Relaxed surfaces of PdCaSn2O6 (Cmmm)

Miller indices refer to the conventional cell with roughly a = 7.4 Å, b = 10.4 Å, c = 3.2 Å. A slab's termination, or an adsorbate's site, needn't be the most stable one. Unless it was free, the lattice is the bulk crystal's, which may come from another functional.

A (021) slab (4 Ca, 24 O, 4 Pd and 8 Sn atoms), relaxed in r2SCAN+rVV10:
40
Lattice="7.1712 0 0 -3.3776 6.326 0 0 0 24.7238" pbc="T T F"
O -0.14 1.904 7.671
O 3.976 1.916 7.695
O 2.048 5.553 7.671
Ca 1.959 3.126 8.061
Pd -3.364 6.318 8.247
Sn 3.756 0.013 8.367
Sn 5.552 3.006 8.367
O -0.116 4.37 8.599
O 1.835 0.641 8.881
O 4.093 4.405 8.881
O 3.955 0.202 10.393
O 5.478 2.742 10.393
O 2.395 2.864 10.434
Sn 2.075 0.894 10.951
Ca 0.435 4.039 10.979
Sn 3.983 4.074 10.951
Pd 5.705 0.879 11.064
O -1.586 5.252 11.441
O 0.277 1.563 11.719
O 2.545 5.345 11.719
O 2.472 1.089 13.005
O 3.998 3.632 13.005
O 0.958 3.726 13.283
Pd 4.216 1.772 13.659
Ca -1.064 4.938 13.745
Sn 0.674 1.758 13.773
Sn 2.56 4.904 13.773
O -1.206 2.45 14.331
O -3.024 6.114 14.29
O 1.065 6.236 14.331
O 0.914 2.011 15.843
O 2.45 4.572 15.843
O -0.512 4.608 16.124
Sn -1.007 2.639 16.357
Sn 0.991 5.971 16.357
Pd 2.736 2.66 16.476
Ca -2.588 5.852 16.663
O 5.944 0.736 17.028
O 2.89 0.748 17.052
O 4.495 3.425 17.052
